Relaxed structures: amorphous Al0.5Ga0.5O0.91N0.39 on GaN

The learned potential PET-MAD made the insulator by melting and quenching. DFT then relaxed each cell, the stacks only partly.

A periodic stack with two interfaces, and hydrogen caps where the channel is cut (Al30Ga150H18N146O60), relaxed in r2SCAN:
404
Lattice="9.5674 5.5237 0 -9.5674 5.5237 0 0 0 48.0771" pbc="T T T"
Ga -4.744 2.807 0.029
Ga 6.431 5.586 0.014
Ga 1.569 2.737 0.131
Ga 0.008 5.574 0.31
N -3.151 1.898 0.633
N -1.597 4.633 0.6
N 1.62 4.624 0.622
N 4.817 4.62 0.601
N 7.999 4.652 0.642
N 3.247 7.303 0.575
N -6.321 7.397 0.577
N -0.034 1.846 0.688
N -7.942 4.64 0.69
N -4.756 4.653 0.67
N -3.125 7.401 0.657
N 0.028 7.396 0.707
Ga -3.184 1.849 2.583
Ga -0.019 1.83 2.608
Ga -7.971 4.614 2.598
Ga -4.782 4.613 2.592
Ga -1.617 4.595 2.597
Ga 1.615 4.607 2.624
Ga 4.788 4.606 2.569
Ga 7.979 4.61 2.575
Ga -6.357 7.359 2.572
Ga -3.177 7.369 2.58
Ga 0 7.392 2.635
Ga 3.197 7.353 2.552
N 0 0 3.237
N -4.784 2.762 3.237
N -1.595 2.762 3.237
N 1.595 2.762 3.237
N 4.784 2.762 3.237
N -6.378 5.524 3.237
N -3.189 5.524 3.237
N 0 5.524 3.237
N 3.189 5.524 3.237
N 6.378 5.524 3.237
N -1.595 8.286 3.237
N 1.595 8.286 3.237
Ga 0 0 5.194
Ga -4.784 2.762 5.194
Ga -1.595 2.762 5.194
Ga 1.595 2.762 5.194
Ga 4.784 2.762 5.194
Ga -6.378 5.524 5.194
Ga -3.189 5.524 5.194
Ga 0 5.524 5.194
Ga 3.189 5.524 5.194
Ga 6.378 5.524 5.194
Ga -1.595 8.286 5.194
Ga 1.595 8.286 5.194
N -3.189 1.841 5.835
N 0 1.841 5.835
N 3.189 1.841 5.835
N -7.973 4.603 5.835
N -4.784 4.603 5.835
N -1.595 4.603 5.835
N 1.595 4.603 5.835
N 4.784 4.603 5.835
N 7.973 4.603 5.835
N -3.189 7.365 5.835
N 0 7.365 5.835
N 3.189 7.365 5.835
Ga -3.189 1.841 7.792
Ga 0 1.841 7.792
Ga 3.189 1.841 7.792
Ga -7.973 4.603 7.792
Ga -4.784 4.603 7.792
Ga -1.595 4.603 7.792
Ga 1.595 4.603 7.792
Ga 4.784 4.603 7.792
Ga 7.973 4.603 7.792
Ga -3.189 7.365 7.792
Ga 0 7.365 7.792
Ga 3.189 7.365 7.792
N 0 0 8.432
N -4.784 2.762 8.432
N -1.595 2.762 8.432
N 1.595 2.762 8.432
N 4.784 2.762 8.432
N -6.378 5.524 8.432
N -3.189 5.524 8.432
N 0 5.524 8.432
N 3.189 5.524 8.432
N 6.378 5.524 8.432
N -1.595 8.286 8.432
N 1.595 8.286 8.432
Ga 0 0 10.389
Ga -4.784 2.762 10.389
Ga -1.595 2.762 10.389
Ga 1.595 2.762 10.389
Ga 4.784 2.762 10.389
Ga -6.378 5.524 10.389
Ga -3.189 5.524 10.389
Ga 0 5.524 10.389
Ga 3.189 5.524 10.389
Ga 6.378 5.524 10.389
Ga -1.595 8.286 10.389
Ga 1.595 8.286 10.389
N -3.189 1.841 11.029
N 0 1.841 11.029
N 3.189 1.841 11.029
N -7.973 4.603 11.029
N -4.784 4.603 11.029
N -1.595 4.603 11.029
N 1.595 4.603 11.029
N 4.784 4.603 11.029
N 7.973 4.603 11.029
N -3.189 7.365 11.029
N 0 7.365 11.029
N 3.189 7.365 11.029
H -3.189 1.841 12.049
H 0 1.841 12.049
H 3.189 1.841 12.049
H -7.973 4.603 12.049
H -1.595 4.603 12.049
H 4.784 4.603 12.049
H -3.189 7.365 12.049
H 0 7.365 12.049
H 3.189 7.365 12.049
H -3.189 1.841 16.009
H 0 1.841 16.009
H 3.189 1.841 16.009
H -7.973 4.603 16.009
H -1.595 4.603 16.009
H 4.784 4.603 16.009
H -3.189 7.365 16.009
H 0 7.365 16.009
H 3.189 7.365 16.009
N -3.189 1.841 17.029
N 0 1.841 17.029
N 3.189 1.841 17.029
N -7.973 4.603 17.029
N -4.784 4.603 17.029
N -1.595 4.603 17.029
N 1.595 4.603 17.029
N 4.784 4.603 17.029
N 7.973 4.603 17.029
N -3.189 7.365 17.029
N 0 7.365 17.029
N 3.189 7.365 17.029
Ga 0 0 17.669
Ga -4.784 2.762 17.669
Ga -1.595 2.762 17.669
Ga 1.595 2.762 17.669
Ga 4.784 2.762 17.669
Ga -6.378 5.524 17.669
Ga -3.189 5.524 17.669
Ga 0 5.524 17.669
Ga 3.189 5.524 17.669
Ga 6.378 5.524 17.669
Ga -1.595 8.286 17.669
Ga 1.595 8.286 17.669
N 0 0 19.626
N -4.784 2.762 19.626
N -1.595 2.762 19.626
N 1.595 2.762 19.626
N 4.784 2.762 19.626
N -6.378 5.524 19.626
N -3.189 5.524 19.626
N 0 5.524 19.626
N 3.189 5.524 19.626
N 6.378 5.524 19.626
N -1.595 8.286 19.626
N 1.595 8.286 19.626
Ga -3.189 1.841 20.266
Ga 0 1.841 20.266
Ga 3.189 1.841 20.266
Ga -7.973 4.603 20.266
Ga -4.784 4.603 20.266
Ga -1.595 4.603 20.266
Ga 1.595 4.603 20.266
Ga 4.784 4.603 20.266
Ga 7.973 4.603 20.266
Ga -3.189 7.365 20.266
Ga 0 7.365 20.266
Ga 3.189 7.365 20.266
N -3.189 1.841 22.223
N 0 1.841 22.223
N 3.189 1.841 22.223
N -7.973 4.603 22.223
N -4.784 4.603 22.223
N -1.595 4.603 22.223
N 1.595 4.603 22.223
N 4.784 4.603 22.223
N 7.973 4.603 22.223
N -3.189 7.365 22.223
N 0 7.365 22.223
N 3.189 7.365 22.223
Ga 0 0 22.863
Ga -4.784 2.762 22.863
Ga -1.595 2.762 22.863
Ga 1.595 2.762 22.863
Ga 4.784 2.762 22.863
Ga -6.378 5.524 22.863
Ga -3.189 5.524 22.863
Ga 0 5.524 22.863
Ga 3.189 5.524 22.863
Ga 6.378 5.524 22.863
Ga -1.595 8.286 22.863
Ga 1.595 8.286 22.863
N 0 0 24.82
N -4.784 2.762 24.82
N -1.595 2.762 24.82
N 1.595 2.762 24.82
N 4.784 2.762 24.82
N -6.378 5.524 24.82
N -3.189 5.524 24.82
N 0 5.524 24.82
N 3.189 5.524 24.82
N 6.378 5.524 24.82
N -1.595 8.286 24.82
N 1.595 8.286 24.82
Ga 4.786 4.61 25.445
Ga -3.186 7.361 25.447
Ga 0.002 1.836 25.474
Ga 3.181 1.84 25.47
Ga -7.982 4.611 25.466
Ga -4.784 4.602 25.472
Ga -1.603 4.602 25.475
Ga 1.587 4.595 25.478
Ga 7.973 4.603 25.478
Ga -0.005 7.356 25.47
Ga 3.176 7.355 25.457
Ga 6.381 7.361 25.476
N -0.022 1.819 27.418
N -4.811 4.556 27.447
N -1.657 4.58 27.414
N 1.564 4.552 27.43
N 4.774 4.62 27.374
N -6.398 7.34 27.417
N -3.204 7.335 27.374
N -0.026 7.325 27.41
N 3.128 7.313 27.414
N -1.613 10.11 27.43
N 1.554 10.135 27.406
N 6.358 7.341 27.454
Ga 4.784 2.771 27.971
Ga 3.143 5.454 28.029
Ga 4.735 8.227 28.017
Ga 1.541 8.274 28.01
Ga 1.566 2.716 28.114
Ga -1.611 2.756 28.052
Ga -6.409 5.491 28.06
Ga -3.229 5.511 28.072
Ga -0.025 5.487 28.132
Ga 6.365 5.491 28.095
Ga 9.525 5.521 28.126
Ga -1.619 8.243 28.051
O 1.455 8.57 29.848
O -1.408 2.585 29.919
N 4.8 2.859 29.862
O 3.337 5.179 29.936
O 4.4 7.91 29.857
N -0.238 5.279 29.954
N -6.404 5.454 30.017
O -3.362 5.774 29.968
N -1.623 8.265 29.984
N 1.553 2.654 30.089
N 6.3 5.475 30.078
N 9.496 5.496 30.124
Al 4.614 6.261 30.543
Ga -4.974 6.622 30.543
Al -0.062 3.6 30.625
Ga -1.61 6.335 30.62
Al -3.199 9.129 30.597
Al -0.077 9.158 30.555
Al 3.149 3.488 30.666
Al -8.005 6.338 30.691
Ga 3.185 9.111 30.707
Ga 7.855 6.445 30.76
O 3.645 2.356 32.037
O -4.031 3.603 32.339
O 4.541 6.346 32.269
O 2.711 8.578 32.332
O -0.177 8.986 32.324
O -0.331 3.568 32.385
O -7.796 5.848 32.359
O -3.146 8.752 32.355
O -2.127 1.496 32.544
O 1.781 5.257 32.464
N -1.65 6.165 32.534
Al 5.7 7.503 32.977
Ga 0.057 5.334 33.051
Ga 1.414 9.554 33.111
Ga -3.257 5.009 33.231
Ga -1.579 7.983 33.157
Ga -4.656 8.292 33.413
Ga 3.153 5.744 33.507
Al -1.202 2.648 33.618
Al -6.574 6.128 33.665
N -4.654 6.287 33.871
N 4.231 4.238 34.454
N -2.332 3.881 34.564
N -7.57 4.736 34.715
O 5.61 6.971 34.658
O 2.464 1.779 34.815
O -0.111 2.039 34.826
O 0.045 5.657 34.922
O -1.445 8.088 34.901
N 2.981 6.741 35.17
Al 0.885 0.571 35.464
Al 3.306 3.097 35.648
Al 4.597 5.793 35.583
Ga -1.55 5.141 35.778
Al -4.599 5.848 35.775
Ga 2.809 8.774 35.78
Ga -3.526 2.878 35.875
O -0.546 10.65 36.006
N -5.023 4.053 36.112
Al 0.503 2.994 36.244
O 1.921 4.033 36.183
Ga 1.483 6.051 36.159
Ga -0.505 8.806 36.271
O -4.995 7.588 36.445
O -2.936 6.191 36.472
N 1.203 8.145 36.843
O 1.066 1.484 36.993
O -2.68 1.667 36.983
O -0.713 4.011 36.983
O 4.629 5.309 37.243
Ga 7.666 5.588 37.252
Al -3.426 7.764 37.328
O -2.233 9.076 37.313
O 0.998 5.786 38.025
Al -0.209 4.57 38.642
Al 1.329 7.465 38.596
Ga 0.642 1.091 38.736
Al 4.201 5.792 38.845
O -1.778 5.436 38.957
N 8.52 5.66 38.986
O -4.001 7.317 39.004
O 0.205 2.853 39.153
O 3.09 7.253 39.21
O -7.544 5.722 39.443
Al -3.378 5.681 39.614
O 3.443 4.337 39.687
O 5.519 6.681 39.714
N 0.01 7.962 39.835
O -4.692 4.452 39.889
Ga -0.759 9.59 39.998
Ga 4.441 2.785 40.314
Al 4.257 8.174 40.313
Ga 7.317 6.44 40.36
Al -6.284 5.324 40.522
Ga -0.864 6.441 40.497
N 0.231 4.946 40.615
Al -0.067 3.115 40.903
Ga 2.043 4.653 41.028
O -2.649 6.269 41.163
O -1.515 2.286 41.291
O 2.962 9.255 41.316
O 5.323 4.001 41.417
O 1.606 2.837 41.501
N -5.587 6.834 41.487
N 7.948 4.853 41.556
O 4.755 7.455 41.913
Ga 4.584 5.584 42.373
O 2.832 5.32 42.496
O -7.991 5.693 42.496
Ga -3.934 6.427 42.482
Al 2.357 1.756 42.705
Ga -2.856 9.391 42.66
Al 1.933 9.433 42.814
Ga -0.322 10.818 42.915
Ga -4.699 3.28 43.137
O -2.998 7.731 43.556
N 0.316 9.224 43.643
N -4.139 4.995 43.704
N 5.723 5.097 43.834
O 3.191 8.897 43.949
O 1.102 2.442 44.033
O -1.143 0.931 44.158
O -3.378 2.513 44.214
O -5.997 7.502 44.233
Al 6.74 6.444 44.647
Ga -5.002 6.077 45.08
Ga 2.414 3.171 45.156
Al -0.033 1.755 45.336
Al -3.168 3.871 45.363
Ga -2.587 7.422 45.393
Al 5.075 4.497 45.479
Al 0.189 9.191 45.45
Al 3.177 9.1 45.68
O 3.344 4.647 46.027
O -1.623 2.857 46.121
N -3.237 5.698 46.078
O 0.112 0.084 46.21
O -6.307 5.35 46.188
O -4.248 8.393 46.189
N -1.311 8.42 46.178
O -4.713 3.187 46.28
O 6.149 5.73 46.256
N 1.656 8.422 46.267
O 1.193 2.684 46.439
Ga 3.219 5.453 47.949
Ga -1.561 2.791 48.006
Ga -3.199 5.607 47.997
Ga -4.675 8.305 48.045
Ga -1.536 8.344 48.005
Ga -9.519 5.536 48.051
Ga -6.369 5.522 48.071
Ga 1.618 8.29 48.065

A periodic stack with two interfaces, and hydrogen caps where the channel is cut (Al30Ga150H18N146O60), relaxed in r2SCAN:
404
Lattice="9.5674 5.5237 0 -9.5674 5.5237 0 0 0 47.8016" pbc="T T T"
Ga -4.79 8.272 0.02
Ga 1.684 8.275 0.023
Ga 1.55 2.695 0.128
Ga -3.245 5.512 0.116
Ga -0.044 5.513 0.141
Ga 3.22 5.519 0.067
Ga 6.391 5.54 0.05
Ga -1.636 8.255 0.067
N -0.052 1.757 0.646
N -3.147 1.859 0.624
N -4.841 4.575 0.646
N 1.591 4.586 0.616
N 0.019 7.389 0.628
N -1.59 10.108 0.609
N 1.593 10.124 0.61
N -1.632 4.594 0.679
N 4.806 4.59 0.67
N -6.375 7.344 0.662
N 3.247 7.346 0.68
N -3.207 7.352 0.694
Ga -0.02 1.822 2.596
Ga -3.184 1.851 2.583
Ga -7.973 4.611 2.58
Ga -4.802 4.595 2.598
Ga -1.606 4.592 2.625
Ga 1.6 4.601 2.613
Ga 4.79 4.599 2.616
Ga 7.979 4.608 2.592
Ga -6.371 7.354 2.607
Ga -3.195 7.366 2.631
Ga 0.005 7.377 2.606
Ga 3.202 7.368 2.615
N 0 0 3.237
N -4.784 2.762 3.237
N -1.595 2.762 3.237
N 1.595 2.762 3.237
N 4.784 2.762 3.237
N -6.378 5.524 3.237
N -3.189 5.524 3.237
N 0 5.524 3.237
N 3.189 5.524 3.237
N 6.378 5.524 3.237
N -1.595 8.286 3.237
N 1.595 8.286 3.237
Ga 0 0 5.194
Ga -4.784 2.762 5.194
Ga -1.595 2.762 5.194
Ga 1.595 2.762 5.194
Ga 4.784 2.762 5.194
Ga -6.378 5.524 5.194
Ga -3.189 5.524 5.194
Ga 0 5.524 5.194
Ga 3.189 5.524 5.194
Ga 6.378 5.524 5.194
Ga -1.595 8.286 5.194
Ga 1.595 8.286 5.194
N -3.189 1.841 5.835
N 0 1.841 5.835
N 3.189 1.841 5.835
N -7.973 4.603 5.835
N -4.784 4.603 5.835
N -1.595 4.603 5.835
N 1.595 4.603 5.835
N 4.784 4.603 5.835
N 7.973 4.603 5.835
N -3.189 7.365 5.835
N 0 7.365 5.835
N 3.189 7.365 5.835
Ga -3.189 1.841 7.792
Ga 0 1.841 7.792
Ga 3.189 1.841 7.792
Ga -7.973 4.603 7.792
Ga -4.784 4.603 7.792
Ga -1.595 4.603 7.792
Ga 1.595 4.603 7.792
Ga 4.784 4.603 7.792
Ga 7.973 4.603 7.792
Ga -3.189 7.365 7.792
Ga 0 7.365 7.792
Ga 3.189 7.365 7.792
N 0 0 8.432
N -4.784 2.762 8.432
N -1.595 2.762 8.432
N 1.595 2.762 8.432
N 4.784 2.762 8.432
N -6.378 5.524 8.432
N -3.189 5.524 8.432
N 0 5.524 8.432
N 3.189 5.524 8.432
N 6.378 5.524 8.432
N -1.595 8.286 8.432
N 1.595 8.286 8.432
Ga 0 0 10.389
Ga -4.784 2.762 10.389
Ga -1.595 2.762 10.389
Ga 1.595 2.762 10.389
Ga 4.784 2.762 10.389
Ga -6.378 5.524 10.389
Ga -3.189 5.524 10.389
Ga 0 5.524 10.389
Ga 3.189 5.524 10.389
Ga 6.378 5.524 10.389
Ga -1.595 8.286 10.389
Ga 1.595 8.286 10.389
N -3.189 1.841 11.029
N 0 1.841 11.029
N 3.189 1.841 11.029
N -7.973 4.603 11.029
N -4.784 4.603 11.029
N -1.595 4.603 11.029
N 1.595 4.603 11.029
N 4.784 4.603 11.029
N 7.973 4.603 11.029
N -3.189 7.365 11.029
N 0 7.365 11.029
N 3.189 7.365 11.029
H -3.189 1.841 12.049
H 0 1.841 12.049
H 3.189 1.841 12.049
H -7.973 4.603 12.049
H -1.595 4.603 12.049
H 4.784 4.603 12.049
H -3.189 7.365 12.049
H 0 7.365 12.049
H 3.189 7.365 12.049
H -3.189 1.841 16.009
H 0 1.841 16.009
H 3.189 1.841 16.009
H -7.973 4.603 16.009
H -1.595 4.603 16.009
H 4.784 4.603 16.009
H -3.189 7.365 16.009
H 0 7.365 16.009
H 3.189 7.365 16.009
N -3.189 1.841 17.029
N 0 1.841 17.029
N 3.189 1.841 17.029
N -7.973 4.603 17.029
N -4.784 4.603 17.029
N -1.595 4.603 17.029
N 1.595 4.603 17.029
N 4.784 4.603 17.029
N 7.973 4.603 17.029
N -3.189 7.365 17.029
N 0 7.365 17.029
N 3.189 7.365 17.029
Ga 0 0 17.669
Ga -4.784 2.762 17.669
Ga -1.595 2.762 17.669
Ga 1.595 2.762 17.669
Ga 4.784 2.762 17.669
Ga -6.378 5.524 17.669
Ga -3.189 5.524 17.669
Ga 0 5.524 17.669
Ga 3.189 5.524 17.669
Ga 6.378 5.524 17.669
Ga -1.595 8.286 17.669
Ga 1.595 8.286 17.669
N 0 0 19.626
N -4.784 2.762 19.626
N -1.595 2.762 19.626
N 1.595 2.762 19.626
N 4.784 2.762 19.626
N -6.378 5.524 19.626
N -3.189 5.524 19.626
N 0 5.524 19.626
N 3.189 5.524 19.626
N 6.378 5.524 19.626
N -1.595 8.286 19.626
N 1.595 8.286 19.626
Ga -3.189 1.841 20.266
Ga 0 1.841 20.266
Ga 3.189 1.841 20.266
Ga -7.973 4.603 20.266
Ga -4.784 4.603 20.266
Ga -1.595 4.603 20.266
Ga 1.595 4.603 20.266
Ga 4.784 4.603 20.266
Ga 7.973 4.603 20.266
Ga -3.189 7.365 20.266
Ga 0 7.365 20.266
Ga 3.189 7.365 20.266
N -3.189 1.841 22.223
N 0 1.841 22.223
N 3.189 1.841 22.223
N -7.973 4.603 22.223
N -4.784 4.603 22.223
N -1.595 4.603 22.223
N 1.595 4.603 22.223
N 4.784 4.603 22.223
N 7.973 4.603 22.223
N -3.189 7.365 22.223
N 0 7.365 22.223
N 3.189 7.365 22.223
Ga 0 0 22.863
Ga -4.784 2.762 22.863
Ga -1.595 2.762 22.863
Ga 1.595 2.762 22.863
Ga 4.784 2.762 22.863
Ga -6.378 5.524 22.863
Ga -3.189 5.524 22.863
Ga 0 5.524 22.863
Ga 3.189 5.524 22.863
Ga 6.378 5.524 22.863
Ga -1.595 8.286 22.863
Ga 1.595 8.286 22.863
N 0 0 24.82
N -4.784 2.762 24.82
N -1.595 2.762 24.82
N 1.595 2.762 24.82
N 4.784 2.762 24.82
N -6.378 5.524 24.82
N -3.189 5.524 24.82
N 0 5.524 24.82
N 3.189 5.524 24.82
N 6.378 5.524 24.82
N -1.595 8.286 24.82
N 1.595 8.286 24.82
Ga -3.195 1.853 25.437
Ga -1.591 4.612 25.444
Ga 1.59 4.608 25.446
Ga 4.772 4.596 25.418
Ga -6.375 7.366 25.444
Ga -1.588 10.12 25.438
Ga 0.001 1.843 25.453
Ga -7.97 4.603 25.462
Ga -4.777 4.603 25.459
Ga -3.181 7.37 25.462
Ga -0.008 7.368 25.47
Ga 3.192 7.371 25.458
N -3.207 1.873 27.405
N 0.005 1.871 27.427
N -7.95 4.61 27.439
N -4.747 4.62 27.45
N -1.585 4.636 27.408
N 1.589 4.625 27.41
N 4.746 4.593 27.368
N 7.969 4.619 27.385
N -6.364 7.369 27.402
N -3.162 7.384 27.442
N -0.027 7.39 27.439
N 3.201 7.388 27.438
Ga 6.348 5.527 27.857
Ga -1.599 2.788 27.984
Ga 1.61 2.773 27.989
Ga -6.356 5.53 28.02
Ga 3.184 5.543 27.993
Ga -3.154 5.555 28.028
Ga -4.763 8.294 28.041
Ga 1.579 8.289 28.029
Ga 0.006 0.015 28.056
Ga -4.788 2.792 28.112
Ga 0.004 5.548 28.078
Ga -1.593 8.351 28.133
O 6.126 5.555 29.73
O -1.937 3.036 29.829
O 9.489 5.531 29.843
O 1.939 2.904 29.866
O 3.142 5.45 29.941
O -6.057 5.747 29.885
O 1.521 7.996 29.887
N 0.029 5.434 30.02
N -4.702 8.286 29.985
N -4.809 2.869 30.121
N -1.639 8.441 30.127
O -2.98 5.678 30.165
Al -6.288 7.401 30.513
Al 1.646 4.561 30.597
Ga 4.728 4.565 30.642
Ga 6.343 7.329 30.6
Al -1.49 4.545 30.683
Ga 8.047 4.903 30.676
Ga -0.079 7.358 30.721
Al -3.161 7.508 30.754
Ga -4.753 4.717 30.883
Ga 3.074 7.802 30.897
N 7.43 6.365 31.805
O -6.19 7.437 32.239
O -1.105 3.986 32.311
N 1.851 4.419 32.383
O 4.875 4.872 32.399
O -3.311 7.496 32.531
N -0.212 7.203 32.588
N 2.765 8.179 32.624
Al -1.022 2.146 32.708
N -4.719 5.079 32.679
O 0.614 1.739 32.924
Al 2.015 2.685 33.103
Ga 0.325 5.318 33.184
Ga 6.48 5.651 33.385
Al -4.887 6.812 33.364
Al -1.808 7.805 33.514
Ga -5.59 3.733 33.552
Al 1.296 7.789 33.648
Ga 3.36 5.038 33.807
O -1.867 9.643 33.803
O -2.018 1.78 34.105
O 5.004 6.046 34.507
N 1.59 6.107 34.452
N 2.983 3.125 34.661
O -1.612 6.875 34.916
O 0.935 9.049 34.939
N -5.616 7.426 35.032
N -5.491 3.437 35.346
Ga -0.777 9.873 35.373
O 0.044 3.401 35.549
Al -1.217 2.181 35.61
Ga 5.08 7.465 35.749
Al 1.721 3.432 36.05
Al 1.142 6.222 36.195
Ga 2.46 9.182 36.218
N -0.752 0.47 36.325
N -2.786 2.464 36.608
O -1.723 8.845 36.574
Al -1.929 6.95 36.682
O -3.031 5.595 36.834
Al -6.031 6.766 36.833
O 2.156 4.928 36.892
O 2.165 7.505 37.047
O 1.997 2.107 37.12
O 4.84 6.319 37.255
O -0.197 6.599 37.296
Ga 0.813 0.613 37.438
N -7.072 5.148 37.376
Al -3.152 4.052 37.508
Ga 6.848 6.303 37.454
Al 3.27 5.907 37.923
Al 0.901 7.496 38.438
Ga -1.549 9.163 38.396
O -2.55 7.618 38.539
O -4.632 3.963 38.605
O -5.284 6.692 38.588
N 0.275 9.173 38.835
O -0.159 1.407 38.88
Al -6.007 5.039 38.948
O -2.082 3.758 38.975
N 7.031 5.239 38.993
O 3.856 4.749 39.226
O 2.077 6.439 39.219
Al -0.527 3.083 39.469
Al -3.83 7.149 39.628
O 0.837 3.985 39.726
Al 5.467 4.662 39.902
Al 8.332 6.115 40.019
Al 2.215 4.905 40.114
Ga -3.546 4.01 40.17
O -6.752 4.572 40.603
Ga 0.918 9.542 40.551
O -3.95 8.618 40.748
N -3.58 5.75 40.785
O -1.335 2.216 40.889
O 0.981 7.876 41.246
O -4.554 2.946 41.313
O -0.529 10.659 41.284
O 5.838 5.452 41.44
O 2.531 4.864 41.772
Al -5.899 3.88 42.237
Ga 5.243 6.906 42.406
Al 5.728 3.845 42.526
Ga -1.164 2.723 42.637
Ga -3.544 6.072 42.557
Ga 8.176 5.715 42.87
Ga 1.469 7.723 42.905
Al 1.701 4.474 43.185
O 3.697 7.638 43.229
N -2.66 1.68 43.312
O -4.825 4.86 43.335
O -3.978 7.731 43.329
O 2.116 9.547 43.341
N -0.134 3.972 43.539
O -2.154 9.722 43.515
O -0.034 1.21 43.588
O 4.787 4.881 43.639
O 2.19 2.932 43.968
O -2.291 5.96 43.972
O 1.665 6.134 43.966
O -0.07 8.1 44.042
Al 0.436 2.508 44.707
Al -1.11 9.247 44.845
Ga -1.349 4.649 44.862
Ga -3.338 7.275 45.091
Ga 3.466 7.293 45.109
Al 1.721 9.904 45.061
Ga -2.916 1.887 45.187
Ga 3.123 1.967 45.25
Ga -4.866 4.592 45.181
Al 4.877 4.64 45.322
Ga 0.635 6.944 45.289
N -6.48 5.529 45.736
N -4.582 2.775 45.794
N -1.395 2.899 45.798
O 0.051 10.314 45.762
N 4.726 2.835 45.898
N 1.939 8.186 45.923
O 3.537 5.615 46.011
O 6.318 5.604 45.962
O -1.943 8.227 45.996
O -3.568 5.637 46.084
O -0.291 5.637 46.096
O 1.444 2.234 46.163
Ga -1.548 2.786 47.718
Ga -6.402 5.53 47.724
Ga 0.001 10.967 47.705
Ga -4.74 2.748 47.762
